Relaxed surfaces of TlCuThSe3 (Cmcm)

Miller indices refer to the conventional cell with roughly a = 4.2 Å, b = 14.2 Å, c = 10.8 Å. A slab's termination, or an adsorbate's site, needn't be the most stable one. Unless it was free, the lattice is the bulk crystal's, which may come from another functional.

A (010) slab (4 Cu, 12 Se, 4 Th and 4 Tl atoms), relaxed in r2SCAN+rVV10:
24
Lattice="4.173 0 0 0 10.8869 0 0 0 29.9016" pbc="T T F"
Tl 0 8.165 8.098
Se 2.087 6.173 9.499
Se 2.087 10.158 9.499
Se 0 2.722 10.413
Cu 2.087 8.165 10.9
Th 0 0.045 11.41
Th 0 5.398 11.41
Cu 2.087 2.722 11.849
Se 0 8.165 12.334
Se 2.087 0.729 13.296
Se 2.087 4.715 13.296
Tl 2.087 8.165 14.898
Tl 0 2.722 15.004
Se 0 6.172 16.605
Se 0 10.158 16.605
Se 2.087 2.722 17.568
Cu 0 8.165 18.052
Th 2.087 5.489 18.492
Th 2.087 10.842 18.492
Cu 0 2.722 19.001
Se 2.087 8.165 19.488
Se 0 0.729 20.402
Se 0 4.714 20.402
Tl 2.087 2.722 21.804

A (010) slab (8 Cu, 24 Se, 8 Th and 8 Tl atoms), relaxed in r2SCAN+rVV10:
48
Lattice="8.346 0 0 0 10.8869 0 0 0 29.9016" pbc="T T F"
Tl 8.29 8.165 8.049
Tl 2.049 2.722 8.317
Se 2.043 6.147 9.476
Se 6.301 6.185 9.518
Se 6.301 10.146 9.518
Se 2.043 10.183 9.476
Se 4.219 2.722 10.396
Se 8.294 2.722 10.451
Cu 2.058 8.165 10.878
Cu 6.282 8.165 10.914
Th 4.176 5.465 11.335
Th 4.176 10.866 11.335
Th 8.343 0.001 11.425
Th 8.343 5.442 11.425
Cu 2.109 2.722 11.833
Cu 6.233 2.722 11.937
Se 4.152 8.165 12.325
Se 0.021 8.165 12.38
Se 2.127 0.736 13.266
Se 6.219 0.711 13.287
Se 2.127 4.708 13.266
Se 6.219 4.733 13.287
Tl 2.095 8.165 14.937
Tl 6.254 8.165 14.928
Tl 4.179 2.722 14.974
Tl 8.338 2.722 14.965
Se 4.213 6.154 16.614
Se 8.306 6.179 16.636
Se 4.213 10.176 16.614
Se 8.306 10.151 16.636
Se 2.065 2.722 17.521
Se 6.281 2.722 17.577
Cu 4.2 8.165 17.965
Cu 8.324 8.165 18.069
Th 2.089 5.445 18.476
Th 2.089 10.886 18.476
Th 6.256 0.021 18.566
Th 6.256 5.422 18.566
Cu 0.029 2.722 19.024
Cu 4.151 2.722 18.988
Se 2.139 8.165 19.451
Se 6.213 8.165 19.505
Se 0.043 0.704 20.426
Se 4.131 0.741 20.383
Se 0.043 4.739 20.426
Se 4.131 4.702 20.383
Tl 0.037 8.165 21.585
Tl 2.142 2.722 21.853

A (010) slab (6 Cu, 18 Se, 6 Th and 6 Tl atoms), relaxed in r2SCAN+rVV10 with the first 14 atoms held:
36
Lattice="4.173 0 0 0 10.8869 0 0 0 37.0175" pbc="T T F"
Tl 2.087 8.165 14.926
Tl 0 2.722 14.976
Se 0 6.167 16.616
Se 0 10.164 16.616
Se 2.087 2.722 17.552
Cu 0 8.165 18.021
Th 2.087 0 18.509
Th 2.087 5.443 18.509
Cu 0 2.722 18.997
Se 2.087 8.165 19.466
Se 0 0.723 20.402
Se 0 4.72 20.402
Tl 0 8.165 22.042
Tl 2.087 2.722 22.092
Tl 0 8.165 8.096
Se 2.087 6.174 9.499
Se 2.087 10.157 9.499
Se 0 2.722 10.418
Cu 2.087 8.165 10.902
Th 0 0.043 11.409
Th 0 5.401 11.409
Cu 2.087 2.722 11.853
Se 0 8.165 12.336
Se 2.087 0.726 13.297
Se 2.087 4.717 13.297
Se 2.087 6.17 23.721
Se 2.087 10.161 23.721
Se 0 2.722 24.682
Cu 2.087 8.165 25.164
Th 0 5.486 25.609
Th 0 10.844 25.609
Cu 2.087 2.722 26.116
Se 0 8.165 26.599
Se 2.087 0.73 27.519
Se 2.087 4.713 27.519
Tl 0 2.722 28.921
